Relaxed structures from a DFT study of interstitial Ta at the 30° Shockley partial in Si (Fd-3m)

They can include metastable forms and reference structures, such as a clean host or a free molecule. Learned potentials proposed many of the starting structures, and made any amorphous part.

The defect in the dipole's cell (Si576Ta, charge -1), relaxed in r2SCAN:
577
Lattice="20.5541 -18.8822 0.9265 19.5229 18.8822 -0.7957 0 0 15.3992" pbc="T T T"
Si 11.992 9.031 -0.319
Si 27.562 9.839 -0.273
Si 16.497 5.889 -0.151
Si 25.381 6.667 -0.168
Si 25.363 9.018 -0.182
Si 14.232 9.81 -0.204
Si 14.258 12.177 -0.184
Si 16.549 3.532 -0.084
Si 23.225 3.531 -0.069
Si 23.169 5.883 -0.124
Si 18.722 6.667 -0.121
Si 18.707 9.024 -0.138
Si 20.931 9.806 -0.133
Si 20.939 12.163 -0.105
Si 23.159 12.948 -0.13
Si 16.501 12.952 -0.118
Si 23.193 15.305 -0.065
Si 21.018 2.741 -0.046
Si 16.559 15.311 -0.045
Si 18.802 16.106 -0.019
Si 12.379 -0.411 0.142
Si 18.914 -0.398 0.082
Si 14.551 0.389 0.069
Si 21.118 0.387 0.062
Si 12.422 -2.778 0.267
Si 25.758 -2.744 0.253
Si 28.088 -6.66 0.402
Si 10.289 -6.035 0.438
Si 10.283 -3.726 0.437
Si 30.329 -3.445 0.441
Si 30.322 -5.835 0.502
Si 8.045 -6.715 0.55
Si 5.876 -2.771 0.67
Si 32.603 -2.727 0.812
Si 5.951 -0.39 0.849
Si 3.787 0.41 0.941
Si 39.553 -0.409 1.064
Si 37.363 0.396 1.114
Si 4.064 2.765 1.163
Si 6.332 3.531 1.244
Si 32.828 -0.389 1.255
Si 6.377 5.896 1.319
Si 33.121 3.597 1.416
Si 33.138 5.928 1.48
Si 8.626 6.649 1.519
Si 28.673 6.756 1.542
Si 28.686 9.09 1.626
Si 10.875 9.842 1.579
Si 9.185 -0.623 1.719
Si 10.95 2.695 1.681
Si 30.915 2.877 1.652
Si 13.135 5.88 1.68
Si 15.357 9.03 1.735
Si 13.173 3.517 1.763
Si 26.557 3.535 1.8
Si 19.842 5.881 1.811
Si 26.497 5.888 1.751
Si 15.366 6.668 1.759
Si 22.059 6.662 1.804
Si 22.039 9.015 1.789
Si 17.589 9.809 1.783
Si 24.257 9.797 1.754
Si 24.255 12.147 1.776
Si 17.606 12.169 1.811
Si 19.836 12.953 1.829
Si 28.825 -0.375 1.939
Si 24.477 0.392 1.94
Si 17.68 2.744 1.863
Si 24.353 2.747 1.854
Si 19.898 3.526 1.87
Si 19.886 15.31 1.9
Si 22.112 16.107 1.884
Si 15.597 -0.4 2.042
Si 22.273 -0.4 1.978
Si 11.246 0.368 2.038
Si 17.802 0.392 2.005
Si 17.968 -16.117 2.09
Si 20.193 -15.32 2.074
Si 20.243 -12.963 2.148
Si 20.178 -3.537 2.114
Si 15.726 -2.754 2.129
Si 22.395 -2.753 2.119
Si 15.819 -12.166 2.196
Si 22.472 -12.179 2.167
Si 15.815 -9.816 2.233
Si 22.486 -9.819 2.197
Si 18.031 -9.03 2.193
Si 24.719 -9.04 2.244
Si 18.013 -6.676 2.181
Si 24.709 -6.677 2.223
Si 13.571 -5.904 2.245
Si 20.23 -5.892 2.17
Si 13.528 -3.552 2.194
Si 26.903 -3.525 2.218
Si 30.902 0.605 2.215
Si 26.94 -5.889 2.3
Si 9.17 -2.883 2.329
Si 29.127 -2.7 2.297
Si 29.2 -9.851 2.402
Si 11.395 -9.067 2.357
Si 11.377 -6.729 2.374
Si 31.449 -6.657 2.462
Si 6.941 -5.953 2.499
Si 6.96 -3.615 2.545
Si 33.699 -5.904 2.658
Si 33.743 -3.54 2.728
Si 7.256 0.366 2.698
Si 36.012 -2.773 2.812
Si 2.715 -0.406 2.859
Si 0.525 0.398 2.91
Si 36.286 -0.418 3.03
Si 34.12 0.383 3.107
Si 7.477 2.707 3.151
Si 34.199 2.763 3.29
Si 29.699 6.041 3.448
Si 32.034 6.699 3.392
Si 9.748 3.434 3.537
Si 29.736 3.714 3.486
Si 9.753 5.825 3.477
Si 11.992 9.031 3.532
Si 11.987 6.65 3.578
Si 14.23 9.815 3.649
Si 27.582 9.816 3.587
Si 14.318 2.736 3.728
Si 27.64 2.749 3.733
Si 16.494 5.884 3.699
Si 23.181 5.884 3.726
Si 18.72 6.665 3.728
Si 25.392 6.672 3.685
Si 18.706 9.023 3.71
Si 25.372 9.021 3.668
Si 20.931 9.806 3.716
Si 14.252 12.184 3.672
Si 20.945 12.164 3.742
Si 23.168 12.95 3.717
Si 16.494 12.955 3.739
Si 27.687 0.387 3.844
Si 21.029 2.743 3.802
Si 16.544 3.526 3.767
Si 23.237 3.53 3.778
Si 16.545 15.315 3.814
Si 23.215 15.308 3.779
Si 18.786 16.106 3.838
Si 18.957 -0.395 3.92
Si 25.516 -0.407 3.913
Si 14.44 0.386 3.95
Si 21.162 0.39 3.9
Si 21.274 -16.115 3.995
Si 16.883 -15.322 4.037
Si 23.517 -15.322 4.021
Si 19.056 -2.75 4.028
Si 12.227 -0.429 4.048
Si 16.922 -12.968 4.095
Si 23.576 -12.962 4.095
Si 19.138 -12.175 4.082
Si 19.142 -9.818 4.114
Si 21.366 -9.036 4.118
Si 21.348 -6.679 4.104
Si 16.9 -5.893 4.106
Si 23.573 -5.901 4.132
Si 16.849 -3.541 4.054
Si 23.522 -3.546 4.066
Si 12.416 -2.774 4.124
Si 25.74 -2.751 4.105
Si 25.818 -12.187 4.161
Si 25.843 -9.819 4.183
Si 14.698 -9.035 4.164
Si 14.69 -6.684 4.157
Si 12.5 -9.857 4.258
Si 28.083 -9.039 4.299
Si 28.092 -6.659 4.251
Si 10.245 -5.916 4.294
Si 30.33 -5.838 4.349
Si 10.225 -3.555 4.301
Si 30.343 -3.448 4.287
Si 8.044 -6.722 4.405
Si 5.918 -2.791 4.513
Si 6.131 -0.429 4.637
Si 30.928 0.547 4.65
Si 32.63 -2.731 4.651
Si 3.923 0.392 4.744
Si 33.002 -0.401 5.017
Si 39.488 -0.407 4.954
Si 37.294 0.396 5.018
Si 4.083 2.756 5.002
Si 6.346 3.52 5.077
Si 33.172 3.595 5.236
Si 6.386 5.888 5.16
Si 33.235 5.987 5.333
Si 30.944 2.742 5.396
Ta 30.921 5.188 5.421
Si 8.631 6.647 5.363
Si 10.874 9.844 5.429
Si 10.923 2.681 5.546
Si 13.127 5.869 5.533
Si 28.657 6.726 5.489
Si 28.695 9.053 5.496
Si 13.159 3.502 5.616
Si 26.534 3.539 5.646
Si 26.493 5.883 5.607
Si 15.361 6.661 5.608
Si 22.057 6.662 5.649
Si 15.355 9.024 5.583
Si 22.037 9.014 5.636
Si 17.589 9.804 5.632
Si 24.253 9.795 5.6
Si 24.251 12.144 5.63
Si 28.976 -0.363 5.693
Si 17.685 2.745 5.709
Si 24.342 2.743 5.716
Si 19.901 3.528 5.716
Si 19.842 5.882 5.659
Si 17.61 12.164 5.657
Si 19.84 12.951 5.675
Si 19.894 15.309 5.742
Si 22.122 16.107 5.723
Si 15.633 -0.4 5.847
Si 17.829 0.393 5.825
Si 24.443 0.391 5.835
Si 20.177 -15.32 5.934
Si 22.248 -0.402 5.857
Si 17.948 -16.117 5.953
Si 20.234 -12.963 6.003
Si 22.464 -12.174 6.02
Si 15.882 -12.129 6.049
Si 22.485 -9.815 6.048
Si 18.039 -9.02 6.045
Si 18.014 -6.668 6.035
Si 20.231 -5.889 6.023
Si 13.534 -3.557 6.042
Si 20.176 -3.535 5.966
Si 15.731 -2.754 5.971
Si 22.391 -2.754 5.972
Si 11.09 0.349 5.988
Si 15.817 -9.782 6.084
Si 24.719 -9.034 6.096
Si 24.714 -6.671 6.072
Si 13.575 -5.909 6.087
Si 26.948 -5.879 6.147
Si 26.916 -3.512 6.064
Si 29.153 -2.694 6.138
Si 11.388 -9.069 6.176
Si 11.379 -6.735 6.174
Si 29.201 -9.852 6.251
Si 31.444 -6.656 6.316
Si 9.144 -2.874 6.307
Si 6.936 -5.958 6.354
Si 6.943 -3.621 6.425
Si 33.69 -5.897 6.517
Si 33.729 -3.528 6.598
Si 35.992 -2.765 6.674
Si 2.776 -0.405 6.655
Si 0.583 0.398 6.719
Si 7.092 0.394 6.651
Si 36.149 -0.4 6.931
Si 9.142 -0.621 6.961
Si 33.943 0.429 7.044
Si 7.448 2.725 7.021
Si 34.153 2.785 7.169
Si 9.746 5.831 7.331
Si 32.061 6.776 7.336
Si 9.732 3.442 7.393
Si 29.875 3.487 7.381
Si 11.984 6.65 7.428
Si 11.992 9.03 7.38
Si 27.57 9.821 7.422
Si 16.499 5.888 7.548
Si 29.829 5.968 7.48
Si 25.369 6.663 7.523
Si 25.365 9.013 7.513
Si 14.232 9.81 7.496
Si 14.258 12.177 7.516
Si 27.85 0.435 7.632
Si 14.331 2.737 7.575
Si 27.665 2.782 7.555
Si 16.551 3.532 7.615
Si 23.222 3.529 7.631
Si 23.161 5.881 7.58
Si 18.723 6.667 7.578
Si 18.706 9.023 7.561
Si 20.931 9.805 7.565
Si 20.939 12.162 7.594
Si 23.159 12.948 7.568
Si 16.5 12.952 7.582
Si 23.194 15.305 7.634
Si 25.639 -0.391 7.732
Si 21.016 2.741 7.656
Si 16.558 15.312 7.655
Si 18.801 16.106 7.681
Si 21.287 -16.115 7.837
Si 12.38 -0.412 7.841
Si 18.916 -0.395 7.782
Si 14.552 0.389 7.768
Si 21.12 0.388 7.762
Si 16.858 -15.323 7.901
Si 23.528 -15.324 7.861
Si 23.581 -12.964 7.938
Si 19.135 -12.176 7.94
Si 16.844 -3.532 7.906
Si 23.533 -3.534 7.914
Si 19.051 -2.747 7.88
Si 16.913 -12.966 7.98
Si 25.823 -12.193 8.005
Si 19.143 -9.817 7.966
Si 25.845 -9.824 8.03
Si 14.707 -9.015 8.022
Si 21.368 -9.033 7.97
Si 14.687 -6.67 8.012
Si 21.355 -6.674 7.953
Si 16.896 -5.884 7.959
Si 23.581 -5.892 7.981
Si 12.422 -2.779 7.967
Si 25.759 -2.742 7.953
Si 12.494 -9.786 8.103
Si 28.083 -9.04 8.148
Si 28.087 -6.659 8.102
Si 10.289 -6.035 8.137
Si 10.283 -3.727 8.137
Si 30.328 -3.445 8.144
Si 30.323 -5.836 8.204
Si 8.049 -6.729 8.253
Si 5.878 -2.772 8.37
Si 32.598 -2.714 8.524
Si 5.952 -0.391 8.548
Si 3.788 0.41 8.639
Si 39.55 -0.407 8.765
Si 37.36 0.398 8.816
Si 4.064 2.765 8.861
Si 6.332 3.531 8.942
Si 32.817 -0.371 8.977
Si 6.378 5.895 9.018
Si 33.121 3.61 9.133
Si 33.143 5.941 9.198
Si 8.626 6.649 9.217
Si 28.658 6.73 9.348
Si 28.692 9.071 9.323
Si 10.876 9.84 9.278
Si 9.185 -0.623 9.417
Si 10.95 2.694 9.38
Si 30.917 2.888 9.363
Si 13.135 5.88 9.38
Si 26.472 5.888 9.444
Si 15.357 9.028 9.434
Si 24.256 9.797 9.447
Si 13.173 3.517 9.461
Si 26.544 3.539 9.488
Si 19.837 5.88 9.514
Si 15.366 6.667 9.457
Si 22.052 6.662 9.505
Si 22.038 9.015 9.487
Si 17.589 9.808 9.482
Si 24.255 12.146 9.474
Si 17.607 12.168 9.51
Si 19.837 12.953 9.527
Si 28.833 -0.369 9.64
Si 24.477 0.391 9.639
Si 17.678 2.745 9.564
Si 24.346 2.744 9.555
Si 19.895 3.526 9.57
Si 19.887 15.31 9.598
Si 22.113 16.107 9.582
Si 15.597 -0.398 9.742
Si 22.272 -0.4 9.678
Si 11.246 0.368 9.737
Si 17.802 0.393 9.704
Si 17.967 -16.115 9.795
Si 20.191 -15.32 9.779
Si 20.179 -3.535 9.813
Si 15.726 -2.751 9.829
Si 22.396 -2.752 9.818
Si 20.244 -12.962 9.852
Si 15.824 -12.157 9.916
Si 22.472 -12.178 9.868
Si 15.819 -9.807 9.931
Si 22.487 -9.818 9.897
Si 18.035 -9.026 9.894
Si 24.719 -9.039 9.944
Si 18.016 -6.673 9.88
Si 24.709 -6.676 9.922
Si 13.569 -5.9 9.946
Si 20.233 -5.89 9.87
Si 13.527 -3.549 9.895
Si 26.904 -3.523 9.918
Si 26.941 -5.887 10
Si 9.169 -2.882 10.029
Si 29.127 -2.697 9.998
Si 30.893 0.625 9.967
Si 29.2 -9.851 10.101
Si 11.391 -9.049 10.054
Si 11.371 -6.715 10.08
Si 31.45 -6.66 10.162
Si 6.943 -5.957 10.197
Si 6.961 -3.618 10.245
Si 33.7 -5.905 10.357
Si 33.744 -3.54 10.43
Si 7.256 0.367 10.396
Si 36.012 -2.774 10.513
Si 2.718 -0.406 10.557
Si 0.529 0.399 10.608
Si 36.29 -0.418 10.734
Si 34.125 0.385 10.825
Si 7.478 2.708 10.85
Si 34.202 2.766 11.007
Si 32.038 6.715 11.13
Si 9.748 3.434 11.236
Si 9.753 5.825 11.176
Si 29.798 6.023 11.25
Si 11.992 9.03 11.231
Si 29.795 3.716 11.252
Si 11.987 6.649 11.277
Si 14.232 9.811 11.346
Si 27.583 9.81 11.283
Si 14.316 2.737 11.429
Si 27.654 2.772 11.416
Si 16.491 5.884 11.401
Si 23.173 5.882 11.428
Si 18.716 6.665 11.429
Si 25.381 6.675 11.382
Si 18.706 9.022 11.41
Si 25.367 9.024 11.364
Si 20.93 9.807 11.414
Si 14.253 12.179 11.369
Si 20.945 12.164 11.441
Si 23.168 12.949 11.415
Si 16.495 12.953 11.437
Si 27.698 0.404 11.539
Si 21.024 2.742 11.504
Si 16.541 3.526 11.468
Si 23.232 3.528 11.478
Si 16.548 15.313 11.513
Si 23.215 15.308 11.478
Si 18.788 16.106 11.537
Si 18.955 -0.395 11.62
Si 25.525 -0.396 11.612
Si 14.438 0.387 11.65
Si 21.159 0.39 11.6
Si 21.279 -16.115 11.695
Si 16.886 -15.313 11.744
Si 23.52 -15.321 11.721
Si 19.056 -2.749 11.728
Si 12.225 -0.427 11.749
Si 16.927 -12.956 11.815
Si 23.58 -12.962 11.795
Si 19.144 -12.173 11.788
Si 19.146 -9.815 11.814
Si 21.369 -9.033 11.818
Si 21.351 -6.676 11.804
Si 16.903 -5.891 11.806
Si 23.576 -5.897 11.832
Si 16.849 -3.539 11.753
Si 23.526 -3.54 11.766
Si 12.414 -2.772 11.825
Si 25.745 -2.744 11.805
Si 25.82 -12.187 11.86
Si 12.51 -9.835 11.945
Si 25.844 -9.819 11.883
Si 14.714 -9.028 11.867
Si 14.692 -6.679 11.857
Si 28.084 -9.039 11.999
Si 28.092 -6.659 11.95
Si 10.243 -5.907 11.998
Si 30.33 -5.839 12.047
Si 10.222 -3.548 12.004
Si 30.344 -3.45 11.984
Si 8.045 -6.724 12.106
Si 5.917 -2.788 12.21
Si 6.132 -0.427 12.335
Si 32.63 -2.736 12.352
Si 3.925 0.393 12.443
Si 30.939 0.612 12.421
Si 32.99 -0.406 12.722
Si 39.496 -0.408 12.652
Si 37.305 0.396 12.715
Si 4.086 2.757 12.701
Si 6.348 3.521 12.776
Si 6.387 5.889 12.859
Si 33.136 3.614 12.952
Si 33.145 5.952 13.03
Si 30.935 2.866 13.079
Si 8.632 6.646 13.063
Si 10.874 9.843 13.128
Si 10.921 2.682 13.246
Si 13.124 5.87 13.234
Si 28.698 6.721 13.204
Si 28.69 9.059 13.205
Si 13.157 3.502 13.317
Si 26.543 3.546 13.343
Si 26.499 5.899 13.3
Si 15.358 6.661 13.309
Si 15.355 9.024 13.283
Si 22.036 9.016 13.336
Si 17.589 9.804 13.331
Si 24.253 9.796 13.302
Si 24.249 12.145 13.33
Si 28.988 -0.357 13.392
Si 17.682 2.745 13.409
Si 24.344 2.747 13.413
Si 19.897 3.527 13.416
Si 19.839 5.881 13.36
Si 22.055 6.664 13.35
Si 17.611 12.163 13.357
Si 19.841 12.951 13.374
Si 19.895 15.309 13.441
Si 22.123 16.107 13.422
Si 15.631 -0.401 13.547
Si 17.826 0.393 13.525
Si 24.443 0.393 13.533
Si 20.186 -15.319 13.633
Si 22.247 -0.401 13.556
Si 17.958 -16.116 13.652
Si 20.244 -12.961 13.703
Si 22.471 -12.174 13.72
Si 22.487 -9.814 13.748
Si 18.039 -9.026 13.744
Si 18.014 -6.673 13.734
Si 20.23 -5.891 13.723
Si 13.533 -3.556 13.742
Si 20.176 -3.536 13.666
Si 15.73 -2.755 13.671
Si 22.391 -2.753 13.672
Si 11.089 0.35 13.689
Si 15.832 -12.156 13.751
Si 15.824 -9.807 13.781
Si 24.721 -9.033 13.795
Si 24.715 -6.67 13.771
Si 13.576 -5.909 13.787
Si 26.949 -5.878 13.846
Si 26.918 -3.509 13.764
Si 29.155 -2.689 13.833
Si 29.201 -9.853 13.95
Si 11.391 -9.07 13.877
Si 11.379 -6.732 13.874
Si 31.445 -6.656 14.015
Si 9.142 -2.869 14.008
Si 6.933 -5.953 14.05
Si 6.941 -3.617 14.122
Si 33.693 -5.904 14.213
Si 33.734 -3.539 14.292
Si 35.995 -2.768 14.371
Si 2.779 -0.405 14.355
Si 0.587 0.398 14.419
Si 7.09 0.397 14.351
Si 36.162 -0.404 14.625
Si 9.14 -0.617 14.664
Si 33.957 0.416 14.729
Si 7.448 2.726 14.721
Si 34.164 2.778 14.858
Si 9.745 5.831 15.031
Si 32.042 6.712 14.977
Si 9.732 3.443 15.093
Si 29.857 3.539 15.083
Si 29.847 5.899 15.07
Si 11.983 6.651 15.129
Si 27.845 0.422 15.329
Si 14.33 2.737 15.275
Si 27.664 2.767 15.261
Si 25.634 -0.394 15.431
Si 21.293 -16.115 15.536
Si 16.865 -15.319 15.594
Si 23.532 -15.323 15.56
Si 23.585 -12.964 15.638
Si 19.136 -12.176 15.633
Si 16.84 -3.538 15.605
Si 23.532 -3.535 15.613
Si 19.048 -2.751 15.579
Si 16.916 -12.961 15.661
Si 25.826 -12.193 15.705
Si 19.144 -9.818 15.665
Si 25.845 -9.824 15.73
Si 14.708 -9.035 15.716
Si 21.368 -9.033 15.669
Si 14.682 -6.685 15.71
Si 21.355 -6.675 15.653
Si 16.892 -5.893 15.658
Si 23.581 -5.893 15.68
Si 12.496 -9.824 15.8
Si 28.083 -9.041 15.847
